Relaxed structures: P21/m Ir4Si5(001) on Cmcm ZrSi2(010)

3 cells of Ir4Si5(001) on 5 of ZrSi2(010), with [010] along [100]; the film is strained by +3.6% and +1.9% in the plane and −1.2% along its normal. The learned potential PET-MAD placed the film on the substrate, for up to three pairs of terminations. DFT then relaxed up to 6 Å on each side of the interface, with the rest of the substrate held and the rest of the film rigid, and the same atoms of each slab alone.

The interface (24 Ir, 70 Si and 20 Zr atoms), relaxed in r2SCAN+rVV10:
114
Lattice="0 3.682 0 -18.3181 0 0 0 0 38.4" pbc="T T F"
Si -15.573 1.839 6.662
Si -11.909 1.839 6.662
Si -8.246 1.839 6.662
Si -4.582 1.839 6.662
Si -0.919 1.839 6.662
Zr -17.405 3.681 7.25
Zr -13.742 3.681 7.25
Zr -10.078 3.681 7.25
Zr -6.414 3.681 7.25
Zr -2.751 3.681 7.25
Si -15.572 0.001 9.368
Si -11.908 0.001 9.368
Si -8.245 0.001 9.368
Si -4.581 0.001 9.368
Si -0.918 0.001 9.368
Si -17.402 1.842 9.364
Si -13.739 1.842 9.364
Si -10.075 1.842 9.364
Si -6.412 1.842 9.364
Si -2.748 1.842 9.364
Zr -15.57 1.841 11.515
Zr -11.907 1.841 11.515
Zr -8.243 1.841 11.515
Zr -4.58 1.841 11.515
Zr -0.916 1.841 11.515
Si -17.402 0 12.31
Si -13.739 0 12.31
Si -10.075 0 12.31
Si -6.411 0 12.31
Si -2.748 0 12.31
Si -15.57 0 13.851
Si -11.907 0 13.851
Si -8.243 0 13.851
Si -4.58 0 13.851
Si -0.916 0 13.851
Zr -17.402 1.841 14.646
Zr -13.739 1.841 14.646
Zr -10.075 1.841 14.646
Zr -6.411 1.841 14.646
Zr -2.748 1.841 14.646
Si -10.065 0 16.735
Si -17.366 0 16.816
Si -13.739 0 16.773
Si -15.542 1.841 16.808
Si -11.909 1.841 16.75
Si -8.274 1.841 16.799
Si -0.874 1.841 16.831
Si -6.439 0 16.865
Si -2.76 0 16.855
Si -4.625 1.841 16.873
Zr -11.868 0 18.842
Zr -15.562 0 18.896
Zr -8.35 0 18.889
Si -2.737 1.841 18.885
Zr -0.776 0 19.006
Zr -4.692 0 19.145
Si -13.56 1.841 19.647
Si -10.187 1.841 19.741
Si -6.543 1.841 19.847
Si -17.263 1.841 20.032
Ir -2.584 1.842 21.221
Ir -15.176 1.841 21.329
Si -13.271 0 21.365
Ir -8.447 1.841 21.355
Si -6.665 0 21.528
Si -0.87 0.001 21.588
Si -4.051 0 22.197
Si -9.968 0 22.305
Si -16.308 0 22.4
Si -13.522 1.841 23.226
Si -1.287 1.841 23.299
Si -7.28 1.841 23.412
Ir -12.104 0 23.548
Ir -18.239 0 23.765
Ir -5.918 0 23.808
Ir -9.641 1.841 23.916
Ir -3.552 1.841 23.892
Ir -15.793 1.841 23.991
Si -14.462 0 24.983
Si -8.352 0 25.01
Si -2.291 0 24.988
Si -17.443 1.839 25.728
Si -11.327 1.839 25.669
Si -5.199 1.84 25.697
Ir -15.124 1.844 26.606
Ir -9.018 1.844 26.606
Ir -2.912 1.844 26.606
Ir -12.633 3.68 26.558
Ir -6.527 3.68 26.558
Ir -0.421 3.68 26.558
Si -16.432 0.001 27.463
Si -10.326 0.001 27.463
Si -4.22 0.001 27.463
Si -13.275 1.84 28.174
Si -7.169 1.84 28.174
Si -1.063 1.84 28.174
Ir -18.045 0 29.222
Ir -11.939 0 29.222
Ir -5.833 0 29.222
Ir -15.646 1.839 29.423
Ir -9.54 1.839 29.423
Ir -3.434 1.839 29.423
Si -14.29 3.681 29.828
Si -8.184 3.681 29.828
Si -2.078 3.681 29.828
Si -17.64 1.843 30.829
Si -11.534 1.843 30.829
Si -5.428 1.843 30.829
Si -14.54 1.842 31.644
Si -8.434 1.842 31.644
Si -2.328 1.842 31.644
Ir -13.099 0 31.771
Ir -6.993 0 31.771
Ir -0.887 0 31.771

The strained slab of P21/m Ir4Si5(001) alone (24 Ir and 30 Si atoms), relaxed in r2SCAN+rVV10:
54
Lattice="0 3.682 0 -18.3181 0 0 0 0 24" pbc="T T F"
Ir -14.63 1.839 6.796
Ir -8.523 1.839 6.795
Ir -2.417 1.839 6.796
Si -13.187 3.679 6.917
Si -7.081 3.679 6.917
Si -0.975 3.679 6.918
Si -16.168 3.677 7.739
Si -10.062 3.677 7.739
Si -3.956 3.677 7.739
Si -13.426 1.837 8.734
Si -7.32 1.837 8.734
Si -1.214 1.837 8.734
Ir -18.176 3.677 9.125
Ir -12.07 3.677 9.125
Ir -5.964 3.677 9.125
Ir -15.765 1.836 9.357
Ir -9.659 1.836 9.357
Ir -3.553 1.836 9.357
Si -14.439 3.677 10.394
Si -8.333 3.677 10.394
Si -2.227 3.677 10.394
Si -17.407 1.832 11.104
Si -11.301 1.832 11.104
Si -5.195 1.832 11.104
Ir -15.101 1.836 12.026
Ir -8.995 1.836 12.026
Ir -2.889 1.836 12.026
Ir -12.611 3.672 11.978
Ir -6.505 3.672 11.978
Ir -0.398 3.672 11.978
Si -16.409 3.676 12.883
Si -10.303 3.676 12.883
Si -4.197 3.676 12.883
Si -13.252 1.832 13.594
Si -7.146 1.832 13.594
Si -1.04 1.832 13.594
Ir -18.022 3.675 14.642
Ir -11.916 3.675 14.642
Ir -5.81 3.675 14.642
Ir -15.623 1.832 14.843
Ir -9.517 1.832 14.843
Ir -3.411 1.832 14.843
Si -14.267 3.674 15.248
Si -8.161 3.674 15.248
Si -2.055 3.674 15.248
Si -17.617 1.836 16.249
Si -11.511 1.836 16.249
Si -5.405 1.836 16.249
Si -14.517 1.834 17.064
Si -8.411 1.834 17.064
Si -2.305 1.834 17.064
Ir -13.076 3.674 17.192
Ir -6.97 3.674 17.192
Ir -0.864 3.674 17.192

The interface (24 Ir, 70 Si and 20 Zr atoms), relaxed in r2SCAN+rVV10:
114
Lattice="0 3.682 0 -18.3181 0 0 0 0 38.4" pbc="T T F"
Si -15.569 0.001 6.689
Si -11.905 0.001 6.689
Si -8.241 0.001 6.689
Si -4.578 0.001 6.689
Si -0.914 0.001 6.689
Si -17.407 1.836 6.687
Si -13.743 1.836 6.687
Si -10.08 1.836 6.687
Si -6.416 1.836 6.687
Si -2.752 1.836 6.687
Zr -15.572 1.838 8.862
Zr -11.908 1.838 8.862
Zr -8.245 1.838 8.862
Zr -4.581 1.838 8.862
Zr -0.917 1.838 8.862
Si -17.404 3.68 9.604
Si -13.74 3.68 9.604
Si -10.076 3.68 9.604
Si -6.413 3.68 9.604
Si -2.749 3.68 9.604
Si -15.57 0 11.162
Si -11.907 0 11.162
Si -8.243 0 11.162
Si -4.58 0 11.162
Si -0.916 0 11.162
Zr -17.402 1.841 11.957
Zr -13.739 1.841 11.957
Zr -10.075 1.841 11.957
Zr -6.411 1.841 11.957
Zr -2.748 1.841 11.957
Si -17.402 0 14.094
Si -13.739 0 14.094
Si -10.075 0 14.094
Si -6.411 0 14.094
Si -2.748 0 14.094
Si -15.57 1.841 14.095
Si -11.907 1.841 14.095
Si -8.243 1.841 14.095
Si -4.58 1.841 14.095
Si -0.916 1.841 14.095
Zr -15.593 0 16.191
Zr -11.904 0 16.23
Zr -4.599 0 16.244
Zr -0.92 0 16.209
Zr -8.273 0 16.297
Si -17.423 1.841 16.973
Si -13.754 1.841 16.979
Si -6.417 1.841 17.13
Si -2.749 1.841 17.056
Si -10.141 1.841 17.177
Si -15.604 1.842 18.442
Si -0.821 1.842 18.616
Si -12.04 1.842 18.653
Si -8.296 1.842 18.663
Si -4.536 1.842 18.673
Zr -13.863 0.001 19.198
Zr -2.591 0.001 19.204
Zr -17.326 0.001 19.349
Zr -6.402 0.001 19.426
Zr -10.337 0.001 19.593
Si -15.338 1.842 20.831
Si -8.974 1.842 20.995
Si -3.276 1.842 21.012
Si -12.385 0.001 21.57
Si -0.434 0.001 21.56
Si -6.406 0.004 22.039
Ir -17.346 1.842 22.139
Ir -14.733 0.001 22.226
Ir -11.059 1.843 22.243
Ir -8.708 0.001 22.32
Ir -2.684 0.001 22.317
Ir -5.145 1.845 22.373
Si -13.429 1.842 23.293
Si -1.28 1.842 23.342
Si -7.463 1.843 23.544
Si -16.473 0.001 24.019
Si -10.421 0.001 24.105
Si -4.253 0.001 24.206
Ir -17.787 1.842 24.919
Ir -14.166 0.002 24.974
Ir -8.082 0.002 25.039
Ir -1.948 0.002 25.007
Ir -11.705 1.841 24.964
Ir -5.59 1.841 25.04
Si -15.494 1.843 25.838
Si -9.427 1.843 25.907
Si -3.249 1.843 25.923
Si -12.357 0.001 26.611
Si -6.251 0.001 26.611
Si -0.145 0.001 26.611
Ir -17.161 1.845 27.707
Ir -11.055 1.845 27.707
Ir -4.949 1.845 27.707
Ir -14.714 0 27.758
Ir -8.607 0 27.758
Ir -2.501 0 27.758
Si -13.372 1.842 28.276
Si -7.266 1.842 28.276
Si -1.16 1.842 28.276
Si -16.659 0.005 29.29
Si -10.553 0.005 29.29
Si -4.447 0.005 29.29
Si -13.869 0.003 30.05
Si -7.763 0.003 30.05
Si -1.657 0.003 30.05
Ir -12.371 1.843 30.382
Ir -6.265 1.843 30.382
Ir -0.159 1.843 30.382
Ir -15.757 0.007 31.439
Ir -9.651 0.007 31.439
Ir -3.545 0.007 31.439
Si -14.36 1.849 31.772
Si -8.254 1.849 31.772
Si -2.148 1.849 31.772

The strained slab of P21/m Ir4Si5(001) alone (24 Ir and 30 Si atoms), relaxed in r2SCAN+rVV10:
54
Lattice="0 3.682 0 -18.3181 0 0 0 0 24" pbc="T T F"
Si -15.566 1.844 6.693
Si -9.46 1.844 6.693
Si -3.354 1.844 6.693
Si -12.604 0.004 7.338
Si -6.498 0.004 7.338
Si -0.392 0.004 7.338
Ir -14.889 0.003 7.88
Ir -8.783 0.003 7.88
Ir -2.677 0.003 7.88
Ir -17.467 1.845 7.944
Ir -11.361 1.845 7.944
Ir -5.255 1.845 7.944
Si -13.614 1.845 9.093
Si -7.508 1.845 9.093
Si -1.402 1.845 9.093
Si -16.599 0.003 9.772
Si -10.492 0.003 9.772
Si -4.386 0.003 9.772
Ir -14.286 0.004 10.64
Ir -8.18 0.004 10.64
Ir -2.074 0.004 10.64
Ir -17.911 1.844 10.65
Ir -11.805 1.844 10.65
Ir -5.699 1.844 10.65
Si -15.608 1.845 11.566
Si -9.502 1.845 11.566
Si -3.396 1.845 11.566
Si -12.471 0.004 12.269
Si -6.365 0.004 12.269
Si -0.259 0.004 12.269
Ir -14.828 0.003 13.416
Ir -8.722 0.003 13.416
Ir -2.615 0.003 13.416
Ir -17.275 1.848 13.366
Ir -11.169 1.848 13.366
Ir -5.063 1.848 13.366
Si -13.486 1.845 13.935
Si -7.38 1.845 13.935
Si -1.274 1.845 13.935
Si -16.773 0.007 14.949
Si -10.667 0.007 14.949
Si -4.561 0.007 14.949
Si -13.983 0.006 15.708
Si -7.877 0.006 15.708
Si -1.771 0.006 15.708
Ir -12.485 1.846 16.04
Ir -6.379 1.846 16.04
Ir -0.273 1.846 16.04
Ir -15.871 0.01 17.098
Ir -9.765 0.01 17.098
Ir -3.659 0.01 17.098
Si -14.474 1.851 17.43
Si -8.368 1.851 17.43
Si -2.262 1.851 17.43

The interface (24 Ir, 70 Si and 20 Zr atoms), relaxed in r2SCAN+rVV10:
114
Lattice="0 3.682 0 -18.3181 0 0 0 0 38.4" pbc="T T F"
Si -15.573 1.839 6.5
Si -11.909 1.839 6.5
Si -8.246 1.839 6.5
Si -4.582 1.839 6.5
Si -0.919 1.839 6.5
Zr -17.405 3.681 7.089
Zr -13.742 3.681 7.089
Zr -10.078 3.681 7.089
Zr -6.414 3.681 7.089
Zr -2.751 3.681 7.089
Si -15.572 0.001 9.206
Si -11.908 0.001 9.206
Si -8.245 0.001 9.206
Si -4.581 0.001 9.206
Si -0.918 0.001 9.206
Si -17.402 1.842 9.203
Si -13.739 1.842 9.203
Si -10.075 1.842 9.203
Si -6.412 1.842 9.203
Si -2.748 1.842 9.203
Zr -15.57 1.841 11.354
Zr -11.907 1.841 11.354
Zr -8.243 1.841 11.354
Zr -4.58 1.841 11.354
Zr -0.916 1.841 11.354
Si -17.402 0 12.149
Si -13.739 0 12.149
Si -10.075 0 12.149
Si -6.411 0 12.149
Si -2.748 0 12.149
Si -15.57 0 13.69
Si -11.907 0 13.69
Si -8.243 0 13.69
Si -4.58 0 13.69
Si -0.916 0 13.69
Zr -17.402 1.841 14.485
Zr -13.739 1.841 14.485
Zr -10.075 1.841 14.485
Zr -6.411 1.841 14.485
Zr -2.748 1.841 14.485
Si -10.117 0.022 16.648
Si -15.574 1.804 16.606
Si -11.917 1.841 16.636
Si -0.868 1.808 16.646
Si -17.403 3.653 16.606
Si -13.74 3.655 16.608
Si -6.415 0.067 16.712
Si -8.272 1.932 16.674
Si -4.553 1.881 16.715
Si -2.701 3.68 16.681
Zr -15.636 3.595 18.704
Zr -8.34 0.175 18.787
Zr -11.957 3.648 18.754
Zr -0.74 3.607 18.789
Zr -4.498 0.059 18.918
Si -13.857 1.746 19.266
Si -2.574 1.789 19.358
Si -6.379 2.111 19.72
Si -10.352 1.94 20.058
Si -17.113 1.751 20.158
Si -14.031 3.475 21.003
Si -8.308 2.422 21.138
Si -2.396 3.462 21.111
Ir -0.866 1.601 21.35
Ir -6.784 0.508 21.416
Ir -12.599 1.637 21.365
Ir -16.189 3.391 22.049
Ir -10.266 2.626 22.523
Ir -4.309 3.357 22.473
Si -14.732 1.54 22.724
Si -8.737 0.821 22.924
Si -2.788 1.489 22.895
Si -0.167 1.357 23.62
Si -6.151 1.169 23.651
Si -12.218 1.305 23.69
Si -15.584 3.258 24.433
Si -3.327 3.193 24.627
Si -9.377 2.957 24.686
Ir -14.231 1.407 25.067
Ir -17.865 3.182 25.082
Ir -8.035 1.129 25.182
Ir -1.999 1.345 25.165
Ir -5.621 3.03 25.155
Ir -11.708 3.145 25.153
Si -16.52 1.274 26.28
Si -10.414 1.274 26.28
Si -4.308 1.274 26.28
Si -13.363 3.099 26.986
Si -7.257 3.099 26.986
Si -1.151 3.099 26.986
Ir -14.688 1.262 27.883
Ir -8.582 1.262 27.883
Ir -2.476 1.262 27.883
Ir -17.172 3.107 27.882
Ir -11.066 3.107 27.882
Ir -4.96 3.107 27.882
Si -12.383 1.265 28.802
Si -6.277 1.265 28.802
Si -0.171 1.265 28.802
Si -15.381 3.105 29.513
Si -9.275 3.105 29.513
Si -3.169 3.105 29.513
Ir -14.092 1.263 30.631
Ir -7.987 1.263 30.631
Ir -1.88 1.263 30.631
Ir -17.68 3.104 30.59
Ir -11.573 3.104 30.59
Ir -5.467 3.104 30.59
Si -16.404 1.265 31.208
Si -10.298 1.265 31.208
Si -4.192 1.265 31.208
Si -13.47 3.106 31.967
Si -7.364 3.106 31.967
Si -1.258 3.106 31.967

The strained slab of P21/m Ir4Si5(001) alone (24 Ir and 30 Si atoms), relaxed in r2SCAN+rVV10:
54
Lattice="0 3.682 0 -18.3181 0 0 0 0 24" pbc="T T F"
Si -14.513 3.181 6.542
Si -8.406 3.181 6.542
Si -2.3 3.181 6.542
Ir -13.104 1.34 6.895
Ir -6.996 1.34 6.895
Ir -0.89 1.34 6.895
Ir -16.454 3.181 7.983
Ir -10.347 3.181 7.982
Ir -4.241 3.181 7.982
Si -14.961 1.34 8.314
Si -8.854 1.34 8.314
Si -2.748 1.34 8.314
Si -18.272 1.34 9.046
Si -12.166 1.34 9.045
Si -6.06 1.34 9.046
Si -15.467 3.181 10.09
Si -9.361 3.181 10.09
Si -3.255 3.181 10.09
Ir -14.123 1.34 10.58
Ir -8.017 1.34 10.58
Ir -1.911 1.34 10.581
Ir -17.789 3.181 10.625
Ir -11.683 3.181 10.625
Ir -5.577 3.181 10.625
Si -16.489 1.341 11.739
Si -10.383 1.341 11.739
Si -4.277 1.341 11.739
Si -13.333 3.167 12.446
Si -7.227 3.167 12.446
Si -1.121 3.167 12.446
Ir -14.658 1.33 13.342
Ir -8.552 1.33 13.342
Ir -2.446 1.33 13.342
Ir -17.142 3.175 13.341
Ir -11.036 3.175 13.341
Ir -4.93 3.175 13.341
Si -12.353 1.333 14.261
Si -6.247 1.333 14.261
Si -0.141 1.333 14.261
Si -15.351 3.173 14.972
Si -9.245 3.173 14.972
Si -3.139 3.173 14.972
Ir -17.649 3.172 16.049
Ir -11.543 3.172 16.049
Ir -5.437 3.172 16.049
Ir -14.062 1.331 16.09
Ir -7.956 1.331 16.09
Ir -1.85 1.331 16.09
Si -16.374 1.333 16.667
Si -10.268 1.333 16.667
Si -4.162 1.333 16.667
Si -13.44 3.174 17.427
Si -7.334 3.174 17.427
Si -1.228 3.174 17.427
